Relaxed crystal structures

NaSnSb (P63mc), relaxed in r2SCAN+rVV10:
{"group": "P6_3mc", "cell": {"a": 4.297, "c": 11.706}, "sites": [["Na", "2b", "1/3", "2/3", 0], ["Sb", "2b", "1/3", "2/3", 0.6821], ["Sn", "2a", 0, 0, 0.308]]}

NaPbSbS3 (Cm), relaxed in r2SCAN+rVV10:
{"group": "Im", "cell": {"a": 12.313, "b": 4.026, "c": 5.829, "beta": 89.23}, "sites": [["Sb", "2a", 0, 0, 0.04], ["Pb", "2a", 0.3289, 0, 0.0216], ["Na", "2a", 0.6671, 0, 0.021], ["S", "2a", 1.0016, 0, 0.465], ["S", "2a", 0.3439, 0, 0.5205], ["S", "2a", 0.6535, 0, 0.5215]]}

TlSbS2 (R-3m), relaxed in PBE:
{"group": "R-3m", "cell": {"a": 4.059, "c": 22.316}, "sites": [["Tl", "3a", 0, 0, 0], ["Sb", "3b", 0, 0, 0.5], ["S", "6c", 0, 0, 0.2349]]}

TlSbS2 (Cm), relaxed in r2SCAN+rVV10:
{"group": "Cm", "cell": {"a": 6.939, "b": 3.996, "c": 7.705, "beta": 107.4}, "sites": [["Tl", "2a", 0, 0, 0], ["Sb", "2a", 0.4919, 0, 0.5001], ["S", "2a", 0.2413, 0, 0.7076], ["S", "2a", 0.7697, 0, 0.2926]]}

NaSnSbS3 (P3m1), relaxed in PBE:
{"group": "P3m1", "cell": {"a": 4.022, "c": 10.367}, "sites": [["Na", "1a", 0, 0, 0], ["S", "1b", "1/3", "2/3", 0.1756], ["Sb", "1c", "2/3", "1/3", 0.3258], ["S", "1a", 0, 0, 0.4761], ["Sn", "1b", "1/3", "2/3", 0.6794], ["S", "1c", "2/3", "1/3", 0.8245]]}

NaPb3SbS5 (P1), relaxed in r2SCAN+rVV10:
{"group": "P1", "cell": {"a": 7.243, "b": 7.137, "c": 5.9, "alpha": 65.8, "beta": 65.63, "gamma": 80.56}, "sites": [["Sb", "1a", 0.988, 0.964, 0.054], ["Na", "1a", 0.1577, 0.5729, 0.6431], ["Pb", "1a", 0.3802, 0.1648, 0.2407], ["Pb", "1a", 0.566, 0.7636, 0.8412], ["Pb", "1a", 0.7683, 0.3871, 0.4301], ["S", "1a", 0.139, 0.6005, 0.1395], ["S", "1a", 0.5515, 0.774, 0.3478], ["S", "1a", -0.04, -0.0311, 0.4856], ["S", "1a", 0.3258, 0.1618, 0.7698], ["S", "1a", 0.7591, 0.3721, 0.9432]]}

NaPb2SbS4 (Cm), relaxed in r2SCAN+rVV10:
{"group": "Cm", "cell": {"a": 8.637, "b": 8.139, "c": 5.871, "beta": 92.61}, "sites": [["Sb", "2a", 0.035, 0, 0.04], ["Na", "2a", 0.4856, 0, 0.0301], ["Pb", "4b", 0.2595, 0.2499, 0.5272], ["S", "4b", 0.2158, 0.2301, 0.0277], ["S", "2a", 0.0106, 0, 0.4657], ["S", "2a", 0.4678, 0, 0.5305]]}

NaSn2SbS4 (Cm), relaxed in r2SCAN+rVV10:
{"group": "Cm", "cell": {"a": 9.014, "b": 7.655, "c": 5.757, "beta": 91.34}, "sites": [["Sb", "2a", 0.035, 0, 0.04], ["Na", "2a", 0.4701, 0, 0.0283], ["Sn", "4b", 0.2439, 0.2519, 0.5306], ["S", "4b", 0.2085, 0.2423, 0.0127], ["S", "2a", 0.0277, 0, 0.4861], ["S", "2a", 0.4338, 0, 0.5284]]}

CoSbS (Pmn21), relaxed in PBE:
{"group": "Pmn2_1", "cell": {"a": 3.643, "b": 4.863, "c": 5.839}, "sites": [["Co", "2a", 0, 0.2162, 0], ["Sb", "2a", 0, 0.465, 0.373], ["S", "2a", 0, 0.0407, 0.6373]]}

NaPb2SbS4 (Fmm2), relaxed in r2SCAN+rVV10:
{"group": "Fmm2", "cell": {"a": 8.308, "b": 11.702, "c": 8.318}, "sites": [["Na", "4a", 0, 0, 0], ["Pb", "8b", 0.25, 0.25, 0.2447], ["Sb", "4a", 0, 0, 0.4714], ["S", "8c", 0, 0.2394, 0.4907], ["S", "8d", 0.2245, 0, 0.2767]]}

NaPb2SbS4 (C2), relaxed in r2SCAN+rVV10:
{"group": "C2", "cell": {"a": 8.431, "b": 8.195, "c": 7.113, "beta": 126.42}, "sites": [["Sb", "2a", 0, 0.03, 0], ["Pb", "2a", 0, 0.5154, 0], ["Na", "2b", 0, 0.7608, 0.5], ["Pb", "2b", 0, 0.2623, 0.5], ["S", "4c", 0.2259, 0.2322, 1.0123], ["S", "4c", 0.2381, 0.0117, 0.4818]]}
